Relaxed surfaces of KC (I41/acd)

Miller indices refer to the conventional cell with roughly a = 7.7 Å, c = 14.7 Å. A slab's termination, or an adsorbate's site, needn't be the most stable one. Unless it was free, the lattice is the bulk crystal's, which may come from another functional.

A (112) slab (24 C and 24 K atoms), relaxed in r2SCAN:
48
Lattice="9.0449 0 0 0 10.7569 0 0 0 26.8797" pbc="T T F"
K 5.498 1.03 7.875
K 0.976 9.727 7.875
K 0.616 3.786 8.34
K 5.138 6.971 8.34
C 2.679 1.29 8.672
C 7.201 9.467 8.672
C 6.791 3.384 9.104
C 6.809 4.642 9.126
C 2.286 6.115 9.126
C 2.269 7.373 9.104
C 1.826 1.375 9.593
C 6.349 9.382 9.593
K 3.921 3.719 9.933
K 8.444 7.038 9.933
K 8.038 1.04 10.474
K 3.515 9.717 10.474
K 6.835 4.35 12.103
K 2.313 6.406 12.103
K 1.935 1.669 12.594
K 6.458 9.088 12.594
C 3.957 4.03 12.932
C 8.479 6.727 12.932
C 8.108 0.706 13.44
C 8.108 1.963 13.44
C 3.585 8.794 13.44
C 3.585 10.051 13.44
C 3.214 4.03 13.947
C 7.737 6.727 13.947
K 5.236 1.669 14.286
K 0.713 9.088 14.286
K 0.335 4.35 14.776
K 4.858 6.406 14.776
K 8.178 1.04 16.406
K 3.656 9.717 16.406
K 3.25 3.719 16.947
K 7.772 7.038 16.947
C 5.345 1.375 17.287
C 0.822 9.382 17.287
C 0.38 3.384 17.776
C 0.362 4.642 17.753
C 4.885 6.115 17.753
C 4.902 7.373 17.776
C 4.492 1.29 18.208
C 9.014 9.467 18.208
K 6.555 3.786 18.54
K 2.032 6.971 18.54
K 1.673 1.03 19.005
K 6.195 9.727 19.005

A (111) slab (40 C and 40 K atoms), relaxed in r2SCAN:
80
Lattice="10.7569 0 0 -5.3785 15.5067 0 0 0 28.7654" pbc="T T F"
K 3.899 11.33 7.66
K -1.647 11.213 8.306
C 6.38 12.525 8.462
C 0.723 12.949 8.727
C 1.955 13.168 8.861
K -1.456 14.754 9.018
K 6.362 7.341 9.181
C -3.742 13.157 9.345
C 3.89 8.959 9.394
K 4.421 14.505 9.544
K 1.522 7.092 9.668
C -2.064 8.875 10.029
C -0.807 8.852 10.042
K 1.574 10.658 10.425
K 4.361 3.171 10.477
C 3.952 8.66 10.615
C 6.665 4.898 10.801
K 6.315 10.571 10.775
K 9.109 2.983 10.947
C 0.72 4.642 11.331
C 1.977 4.617 11.308
K 1.115 14.211 11.496
K -1.682 6.475 11.689
C 4.126 0.548 11.75
C 6.72 4.394 11.952
K -3.623 14.026 12.109
C 10.074 0.32 12.294
K 4.301 6.255 12.265
C 8.821 0.39 12.389
K 1.66 2.09 12.825
K -1.083 9.91 12.822
C 4.074 0.222 12.964
C 1.337 11.774 13.191
K 3.725 9.623 13.448
K 6.451 1.875 13.496
C 6.087 11.459 13.649
C -3.417 11.541 13.717
K 3.761 13.292 13.966
K 1.002 5.481 14.176
C 1.349 11.178 14.298
C -1.349 7.418 14.467
K -1.002 13.116 14.589
K 6.996 5.304 14.8
C 3.417 7.056 15.048
C 4.67 7.137 15.117
K 9.684 1.215 15.27
K 7.032 8.973 15.317
C -1.337 6.822 15.574
C 1.305 2.868 15.801
K 3.718 1 15.94
K 1.083 8.687 15.943
C 7.314 2.699 16.376
C 6.062 2.769 16.472
K 6.456 12.341 16.5
K 3.623 4.57 16.656
C 4.037 14.202 16.813
C 1.252 2.541 17.015
K 1.682 12.122 17.077
K -1.115 4.385 17.269
C -0.72 13.954 17.434
C -1.977 13.979 17.457
K 7.026 0.107 17.818
K 4.442 8.026 17.991
C 4.092 13.698 17.964
C 6.805 9.936 18.151
K -1.574 7.938 18.34
K -4.361 15.425 18.289
C 0.807 9.744 18.723
C 2.064 9.721 18.736
K -1.522 11.504 19.097
K 6.336 4.092 19.222
C 3.742 5.44 19.421
C 6.867 9.637 19.371
K 4.395 11.255 19.585
K 1.456 3.843 19.747
C 8.802 5.428 19.904
C -0.723 5.647 20.039
C 4.377 6.071 20.303
K 1.647 7.384 20.46
K 6.857 7.267 21.105

A (102) slab (32 C and 32 K atoms), relaxed in r2SCAN:
64
Lattice="7.6063 0 0 0 21.0464 0 0 0 24.0633" pbc="T T F"
K 3.557 6.965 7.758
K 0.246 17.488 7.758
C 2.212 4.391 8.028
C 1.591 14.914 8.028
K 3.178 1.399 8.069
K 7.215 1.351 8.135
C 2.358 9.65 8.114
K 0.625 11.923 8.069
K 4.194 11.874 8.135
C 1.445 20.174 8.114
K 0.023 6.291 8.39
C 1.428 8.866 8.43
K 3.78 16.814 8.39
C 2.375 19.389 8.43
C 1.354 3.613 8.516
C 2.45 14.136 8.516
C 5.265 6.803 10.236
C 6.144 17.326 10.236
C 5.211 1.516 10.263
C 6.199 12.039 10.263
K 3.796 4.182 10.424
K 0.007 14.705 10.424
K 7.209 9.132 10.688
K 4.2 19.655 10.688
K 3.437 9.15 10.77
K 0.366 19.673 10.77
C 6.073 0.983 11.009
C 6.092 6.245 11.002
C 5.336 11.507 11.009
C 5.317 16.768 11.002
K 7.555 3.594 11.085
K 3.854 14.117 11.085
K 3.752 1.431 12.979
K 0.051 11.954 12.979
C 2.27 4.042 13.055
C 1.514 9.303 13.061
C 1.533 14.565 13.055
C 2.289 19.827 13.061
K 4.169 6.399 13.294
K 7.241 16.922 13.294
K 0.397 6.417 13.375
K 3.406 16.94 13.375
K 7.6 0.843 13.639
K 3.81 11.367 13.639
C 1.408 3.51 13.8
C 2.341 8.746 13.827
C 2.395 14.033 13.8
C 1.462 19.269 13.827
C 5.157 1.413 15.547
C 6.253 11.936 15.547
C 6.178 6.682 15.634
C 5.231 17.206 15.634
K 7.583 9.257 15.674
K 3.826 19.78 15.674
K 3.412 3.674 15.929
C 5.248 5.898 15.95
K 0.391 14.198 15.929
C 6.162 16.421 15.95
C 6.015 0.634 16.035
K 6.981 3.626 15.995
C 5.394 11.157 16.035
K 4.429 14.149 15.995
K 4.049 8.584 16.305
K 7.36 19.107 16.305

A (213) slab (32 C and 32 K atoms), relaxed in r2SCAN:
64
Lattice="9.0449 0 0 3.1982 16.7048 0 0 0 26.9786" pbc="T T F"
K 9.755 3.811 8.138
C 1.31 0.789 8.536
C 2.381 1.422 8.715
K 6.285 15.442 8.808
K 5.168 7.083 8.925
C 7.101 3.562 9.188
C 6.819 4.785 9.156
K 10.011 9.641 9.269
K 7.725 0.824 9.379
C 2.337 5.979 9.495
K 4.149 3.507 9.556
K 5.351 11.458 9.756
C 2.334 7.181 9.865
C 7.22 9.249 10.06
K 8.501 6.569 10.577
C 2.607 11.684 10.709
C 6.376 8.987 10.955
K 9.671 14.008 10.975
C 6.73 13.628 11.205
K 1.845 0.87 11.556
C 10.863 11.487 11.668
C 6.817 14.773 11.722
K 3.527 8.952 11.866
K 6.862 3.46 12.023
C 11.152 16.237 12.09
K 2.338 5.407 12.43
K 8.014 10.998 12.357
K 3.907 13.843 12.368
C 8.073 0.701 12.54
C 3.96 2.919 12.641
K 5.159 0.3 13.235
C 8.544 5.535 13.425
C 3.149 2.616 13.554
K 6.534 7.852 13.743
C 7.733 5.233 14.337
C 3.62 7.451 14.439
K 9.355 2.744 14.549
K 10.985 11.014 14.611
K 6.878 13.858 14.622
C 3.74 8.62 14.888
K 4.831 4.692 14.956
K 11.365 15.905 15.112
C 8.075 10.084 15.257
C 4.029 13.37 15.311
K 9.848 7.282 15.423
C 8.162 11.228 15.774
K 5.221 10.849 16.004
C 8.516 15.869 16.024
C 3.24 13.172 16.27
K 3.192 1.582 16.402
C 7.671 15.607 16.919
C 0.314 0.97 17.114
K 9.541 13.398 17.222
K 7.544 4.644 17.423
C 9.356 2.173 17.484
K 3.968 7.328 17.599
K 4.88 15.215 17.709
C 4.874 3.366 17.823
C 4.593 4.59 17.791
K 6.525 1.068 18.054
K 8.607 9.414 18.17
C 9.312 6.73 18.264
C 10.383 7.363 18.442
K 1.938 4.34 18.841
